Relaxed structures from a DFT study of WOCl4 adsorbed on hydroxylated α-Al2O3(0001), with 15.3 bridging OH per nm²

They can include metastable forms and reference structures, such as a clean host or a free molecule. Learned potentials proposed many of the starting structures, and made any amorphous part.

The free adsorbate (4 Cl, 1 O and 1 W atoms), relaxed in r2SCAN+rVV10:
6
pbc="F F F"
W 0.085 0.011 -0.005
O 1.741 0.219 -0.095
Cl -0.688 0.918 -1.956
Cl -0.226 -1.032 2.006
Cl -0.65 1.918 1.02
Cl -0.263 -2.033 -0.97

A slab (49 Al, 4 Cl, 21 H, 85 O and 1 W atoms), relaxed in r2SCAN+rVV10 with the first 35 atoms held:
160
Lattice="12.5758 0 0 -6.2879 10.891 0 0 0 28" pbc="T T F"
Al 0.001 0 5
Al 8.085 1.556 5
Al 3.594 3.112 5
Al -0.897 4.668 5
Al 7.187 6.224 5
Al 2.696 7.78 5
Al -1.796 9.335 5
O 11.002 0.59 5.137
O 1.299 1.069 5.137
O 3.871 1.453 5.137
O 6.511 2.146 5.137
O 9.383 2.625 5.137
O -0.621 3.009 5.137
O 2.019 3.702 5.137
O 4.892 4.181 5.137
O 7.464 4.565 5.137
O -2.472 5.258 5.137
O 0.401 5.737 5.137
O 2.972 6.121 5.137
O 5.612 6.814 5.137
O -4.091 7.293 5.137
O -1.519 7.677 5.137
O 1.121 8.369 5.137
O 3.994 8.848 5.137
O 6.565 9.233 5.137
O -3.37 9.925 5.137
O -0.498 10.404 5.137
O 2.074 10.789 5.137
Al 5.391 1.038 6.002
Al 0.899 2.594 6.002
Al 8.984 4.149 6.002
Al 4.492 5.705 6.002
Al 0.001 7.261 6.002
Al -4.49 8.817 6.002
Al 3.594 10.373 6.002
Al 2.696 0.52 6.278
Al 10.777 2.076 6.277
Al 6.29 3.632 6.283
Al 1.799 5.189 6.278
Al -2.695 6.74 6.284
Al 5.39 8.295 6.281
Al 0.902 9.854 6.282
O 4.279 0.058 7.288
O 6.785 0.55 7.287
O 9.596 0.929 7.276
O -0.225 1.625 7.266
O 2.296 2.115 7.272
O 5.105 2.483 7.277
O 7.87 3.176 7.277
O 10.382 3.673 7.274
O 0.611 4.048 7.277
O 3.377 4.731 7.275
O 5.893 5.226 7.277
O 8.701 5.603 7.277
O -1.113 6.295 7.281
O 1.4 6.781 7.275
O 4.211 7.153 7.277
O 6.974 7.846 7.281
O -3.093 8.351 7.295
O -0.278 8.72 7.29
O 2.482 9.396 7.278
O 4.991 9.89 7.272
O -4.767 10.271 7.292
Al 12.558 0.001 8.137
Al 3.594 3.115 8.146
Al 8.09 1.554 8.156
Al -0.907 4.674 8.154
Al 7.191 6.221 8.158
Al 2.702 7.771 8.153
Al -1.784 9.334 8.157
Al 5.4 1.04 8.618
Al 0.878 2.625 8.588
Al 8.982 4.146 8.614
Al 4.498 5.698 8.615
Al 0.01 7.255 8.617
Al -4.493 8.812 8.62
Al 3.584 10.363 8.615
O 1.057 0.983 9.411
O 3.862 1.642 9.448
O 8.359 0.112 9.465
O 11.176 0.468 9.465
O 6.71 2.03 9.455
O 9.203 2.513 9.459
O -0.628 3.233 9.458
O 2.211 3.572 9.46
O 4.713 4.058 9.452
O 7.468 4.79 9.462
O -2.285 5.145 9.463
O 0.223 5.624 9.467
O 2.977 6.33 9.462
O 5.804 6.697 9.466
O 8.305 7.188 9.466
O -1.525 7.902 9.454
O 1.321 8.252 9.456
O 3.819 8.733 9.463
O 6.568 9.459 9.461
O -3.154 9.856 9.528
O -0.706 10.321 9.545
Al 2.58 0.566 10.237
Al 10.776 2.068 10.391
Al 6.309 3.626 10.398
Al 1.815 5.163 10.394
Al -2.693 6.727 10.404
Al 5.397 8.286 10.396
Al 0.932 9.843 10.408
Al 12.537 0.006 10.72
Al 8.067 1.571 10.73
Al 3.62 3.111 10.725
Al -0.91 4.68 10.724
Al 7.168 6.236 10.738
Al 2.686 7.779 10.725
Al -1.765 9.293 10.742
O 2.562 1.895 11.533
O 5.159 2.637 11.51
O -0.222 8.816 11.519
O -4.724 10.463 11.512
O 6.947 0.433 11.616
O 9.61 1.092 11.564
O -0.414 1.535 11.61
H 0.301 2.192 11.63
O 7.681 3.098 11.614
O -2.045 3.552 11.597
O 0.632 4.176 11.567
O 3.174 4.614 11.623
O 6.033 5.108 11.598
O 8.712 5.774 11.572
O -1.318 6.196 11.618
O 1.561 6.643 11.606
O 4.227 7.313 11.566
O 6.772 7.768 11.621
O -2.947 8.237 11.565
H 7.526 8.38 11.641
O 2.292 9.303 11.62
O 5.153 9.772 11.619
H 8.438 3.705 11.651
H 3.934 5.219 11.681
H -0.574 6.819 11.661
H 3.044 9.916 11.669
H 5.088 0.524 12.089
O -1.861 10.725 12.359
H -4.631 10.754 12.427
H 7.273 0.179 12.486
H 9.765 1.312 12.482
H 2.566 1.753 12.484
H 5.313 2.678 12.462
H -1.714 3.296 12.46
H 0.794 4.435 12.475
H 6.333 4.812 12.461
H 8.895 5.971 12.491
H 1.919 6.388 12.459
H 4.393 7.535 12.482
H -2.796 8.07 12.501
H 0.001 8.917 12.45
H 5.522 9.499 12.463
O -2.712 8.972 14.124
W -2.005 10.503 14.35
Cl 2.186 0.724 14.406
Cl 5.285 1.858 14.449
Cl 0.198 9.695 14.459
Cl -2.037 10.504 16.638

A slab (49 Al, 4 Cl, 21 H, 85 O and 1 W atoms), relaxed in r2SCAN+rVV10 with the first 35 atoms held:
160
Lattice="12.5758 0 0 -6.2879 10.891 0 0 0 28" pbc="T T F"
Al 0.001 0 5
Al 8.085 1.556 5
Al 3.594 3.112 5
Al -0.897 4.668 5
Al 7.187 6.224 5
Al 2.696 7.78 5
Al -1.796 9.335 5
O 11.002 0.59 5.137
O 1.299 1.069 5.137
O 3.871 1.453 5.137
O 6.511 2.146 5.137
O 9.383 2.625 5.137
O -0.621 3.009 5.137
O 2.019 3.702 5.137
O 4.892 4.181 5.137
O 7.464 4.565 5.137
O -2.472 5.258 5.137
O 0.401 5.737 5.137
O 2.972 6.121 5.137
O 5.612 6.814 5.137
O -4.091 7.293 5.137
O -1.519 7.677 5.137
O 1.121 8.369 5.137
O 3.994 8.848 5.137
O 6.565 9.233 5.137
O -3.37 9.925 5.137
O -0.498 10.404 5.137
O 2.074 10.789 5.137
Al 5.391 1.038 6.002
Al 0.899 2.594 6.002
Al 8.984 4.149 6.002
Al 4.492 5.705 6.002
Al 0.001 7.261 6.002
Al -4.49 8.817 6.002
Al 3.594 10.373 6.002
Al 2.696 0.52 6.279
Al 10.777 2.076 6.277
Al 6.29 3.631 6.283
Al 1.799 5.188 6.279
Al -2.695 6.741 6.284
Al 5.39 8.296 6.281
Al 0.902 9.854 6.282
O 4.279 0.059 7.289
O 6.785 0.55 7.287
O 9.595 0.93 7.275
O -0.225 1.624 7.267
O 2.297 2.115 7.274
O 5.104 2.484 7.277
O 7.869 3.177 7.277
O 10.381 3.673 7.274
O 0.611 4.047 7.277
O 3.377 4.731 7.276
O 5.892 5.225 7.277
O 8.7 5.604 7.277
O -1.113 6.294 7.281
O 1.4 6.78 7.275
O 4.211 7.152 7.277
O 6.974 7.846 7.28
O -3.092 8.35 7.295
O -0.278 8.718 7.288
O 2.481 9.396 7.278
O 4.99 9.891 7.271
O -4.767 10.27 7.292
Al 12.558 0 8.139
Al 3.594 3.114 8.147
Al 8.089 1.555 8.152
Al -0.907 4.672 8.154
Al 7.19 6.222 8.156
Al 2.702 7.771 8.152
Al -1.783 9.333 8.155
Al 5.399 1.038 8.618
Al 0.878 2.622 8.591
Al 8.981 4.146 8.614
Al 4.497 5.698 8.616
Al 0.011 7.252 8.615
Al -4.494 8.816 8.62
Al 3.585 10.363 8.614
O 1.061 0.981 9.415
O 8.357 0.114 9.459
O 11.175 0.468 9.465
O 3.866 1.642 9.455
O 6.705 2.035 9.454
O 9.2 2.513 9.459
O -0.631 3.232 9.458
O 2.21 3.57 9.461
O 4.711 4.058 9.456
O 7.468 4.792 9.463
O -2.287 5.145 9.462
O 0.222 5.622 9.466
O 2.977 6.33 9.462
O 5.804 6.697 9.464
O 8.307 7.193 9.468
O -1.522 7.899 9.456
O 1.32 8.25 9.455
O 3.817 8.732 9.461
O 6.562 9.458 9.453
O -3.149 9.851 9.527
O -0.702 10.314 9.539
Al 2.585 0.565 10.248
Al 10.774 2.066 10.394
Al 6.306 3.63 10.399
Al 1.812 5.164 10.396
Al -2.693 6.728 10.399
Al 5.397 8.289 10.395
Al 0.937 9.839 10.401
Al 12.539 0.007 10.725
Al 8.061 1.574 10.721
Al 3.612 3.108 10.727
Al -0.913 4.677 10.724
Al 7.169 6.24 10.734
Al 2.688 7.78 10.725
Al -1.768 9.29 10.737
O 2.531 1.904 11.539
O 5.155 2.648 11.529
O -0.217 8.83 11.527
O -4.723 10.458 11.483
O 6.929 0.432 11.592
O 9.598 1.091 11.562
O -0.422 1.534 11.611
H 0.306 2.176 11.641
O 7.676 3.096 11.616
O -2.051 3.552 11.596
O 0.629 4.181 11.566
O 3.172 4.616 11.624
O 6.037 5.113 11.6
O 8.713 5.778 11.572
O -1.319 6.198 11.614
O 1.557 6.647 11.604
O 4.228 7.312 11.566
O 6.772 7.768 11.619
O -2.94 8.239 11.595
H 7.531 8.374 11.642
O 2.291 9.305 11.614
O 5.153 9.771 11.617
H 8.437 3.699 11.654
H 3.929 5.224 11.677
H -0.565 6.808 11.657
H 3.04 9.921 11.671
H 5.342 0.301 12.075
O -1.814 10.736 12.33
H -4.562 10.543 12.43
H 7.238 0.219 12.487
H 9.742 1.297 12.486
H 2.684 1.758 12.477
H 5.296 2.743 12.472
H -1.722 3.293 12.46
H 0.795 4.425 12.477
H 6.358 4.828 12.458
H 8.888 5.991 12.489
H 1.908 6.394 12.461
H 4.393 7.539 12.481
H -2.64 7.988 12.478
H -0.008 8.894 12.461
H 5.511 9.505 12.467
O -3.79 10.279 14.003
W -2.145 10.62 14.302
Cl 3.867 2.062 14.39
Cl -1.539 8.346 14.383
Cl 6.566 0.146 14.542
Cl -2.272 10.611 16.59

A slab (49 Al, 4 Cl, 21 H, 85 O and 1 W atoms), relaxed in r2SCAN+rVV10 with the first 35 atoms held:
160
Lattice="12.5758 0 0 -6.2879 10.891 0 0 0 28" pbc="T T F"
Al 0.001 0 5
Al 8.085 1.556 5
Al 3.594 3.112 5
Al -0.897 4.668 5
Al 7.187 6.224 5
Al 2.696 7.78 5
Al -1.796 9.335 5
O 11.002 0.59 5.137
O 1.299 1.069 5.137
O 3.871 1.453 5.137
O 6.511 2.146 5.137
O 9.383 2.625 5.137
O -0.621 3.009 5.137
O 2.019 3.702 5.137
O 4.892 4.181 5.137
O 7.464 4.565 5.137
O -2.472 5.258 5.137
O 0.401 5.737 5.137
O 2.972 6.121 5.137
O 5.612 6.814 5.137
O -4.091 7.293 5.137
O -1.519 7.677 5.137
O 1.121 8.369 5.137
O 3.994 8.848 5.137
O 6.565 9.233 5.137
O -3.37 9.925 5.137
O -0.498 10.404 5.137
O 2.074 10.789 5.137
Al 5.391 1.038 6.002
Al 0.899 2.594 6.002
Al 8.984 4.149 6.002
Al 4.492 5.705 6.002
Al 0.001 7.261 6.002
Al -4.49 8.817 6.002
Al 3.594 10.373 6.002
Al 2.696 0.519 6.278
Al 10.777 2.076 6.277
Al 6.29 3.632 6.283
Al 1.798 5.189 6.278
Al -2.695 6.741 6.284
Al 5.39 8.295 6.281
Al 0.902 9.853 6.282
O 4.28 0.059 7.289
O 6.785 0.55 7.288
O 9.596 0.929 7.275
O -0.225 1.625 7.265
O 2.297 2.115 7.274
O 5.105 2.484 7.278
O 7.869 3.175 7.277
O 10.381 3.673 7.274
O 0.611 4.048 7.277
O 3.377 4.731 7.276
O 5.893 5.225 7.278
O 8.7 5.602 7.276
O -1.113 6.295 7.28
O 1.4 6.781 7.276
O 4.21 7.152 7.277
O 6.973 7.846 7.28
O -3.093 8.35 7.294
O -0.279 8.72 7.289
O 2.481 9.396 7.279
O 4.99 9.89 7.272
O -4.768 10.27 7.29
Al 12.557 0 8.137
Al 3.594 3.115 8.146
Al 8.09 1.554 8.154
Al -0.907 4.674 8.153
Al 7.191 6.222 8.157
Al 2.701 7.771 8.153
Al -1.785 9.333 8.158
Al 5.4 1.038 8.617
Al 0.878 2.625 8.588
Al 8.982 4.147 8.614
Al 4.497 5.698 8.616
Al 0.008 7.255 8.618
Al -4.493 8.812 8.62
Al 3.584 10.362 8.615
O 1.056 0.981 9.409
O 8.358 0.112 9.461
O 11.175 0.467 9.465
O 3.866 1.643 9.455
O 6.707 2.032 9.457
O 9.202 2.512 9.459
O -0.628 3.233 9.458
O 2.212 3.575 9.457
O 4.713 4.057 9.457
O 7.469 4.788 9.463
O -2.287 5.145 9.462
O 0.223 5.623 9.465
O 2.977 6.33 9.463
O 5.802 6.696 9.465
O 8.302 7.185 9.461
O -1.523 7.902 9.454
O 1.318 8.252 9.46
O 3.817 8.732 9.464
O 6.567 9.459 9.46
O -3.154 9.858 9.519
O -0.707 10.32 9.546
Al 2.578 0.563 10.234
Al 10.776 2.068 10.39
Al 6.31 3.625 10.398
Al 1.813 5.164 10.394
Al -2.695 6.728 10.407
Al 5.397 8.286 10.396
Al 0.928 9.843 10.41
Al 12.538 0.005 10.722
Al 8.07 1.571 10.727
Al 3.617 3.112 10.725
Al -0.912 4.681 10.723
Al 7.168 6.236 10.734
Al 2.685 7.78 10.726
Al -1.772 9.291 10.745
O 2.554 1.898 11.517
O 5.156 2.63 11.531
O -2.958 8.234 11.546
O -0.229 8.824 11.535
O -4.722 10.46 11.507
O 6.948 0.438 11.602
O 9.611 1.09 11.562
O -0.414 1.536 11.609
H 0.294 2.2 11.623
O 7.68 3.095 11.618
O -2.047 3.551 11.593
O 0.631 4.176 11.568
O 3.175 4.613 11.626
O 6.034 5.104 11.598
O 8.708 5.773 11.578
O -1.32 6.194 11.616
O 1.561 6.642 11.605
O 4.226 7.312 11.567
O 6.771 7.766 11.618
H 7.53 8.372 11.641
O 2.291 9.304 11.62
O 5.155 9.771 11.621
H 8.434 3.707 11.655
H 3.93 5.224 11.679
H -0.583 6.823 11.671
H 3.042 9.918 11.667
H 5.035 0.536 11.974
O -1.879 10.737 12.327
H -4.599 10.707 12.43
H 7.265 0.172 12.472
H 9.77 1.305 12.481
H 2.46 1.777 12.466
H 5.312 2.734 12.473
H -1.723 3.302 12.46
H 0.782 4.449 12.474
H 6.359 4.825 12.458
H 8.89 6.01 12.489
H 1.917 6.39 12.46
H 4.393 7.54 12.481
H -2.815 8.103 12.496
H -0.031 8.938 12.469
H 5.527 9.496 12.463
O 5.103 1.648 14.105
W 4.47 0.086 14.336
Cl 2.209 0.809 14.386
Cl 0.291 9.953 14.45
Cl -2.742 8.704 14.479
Cl 4.436 0.155 16.624
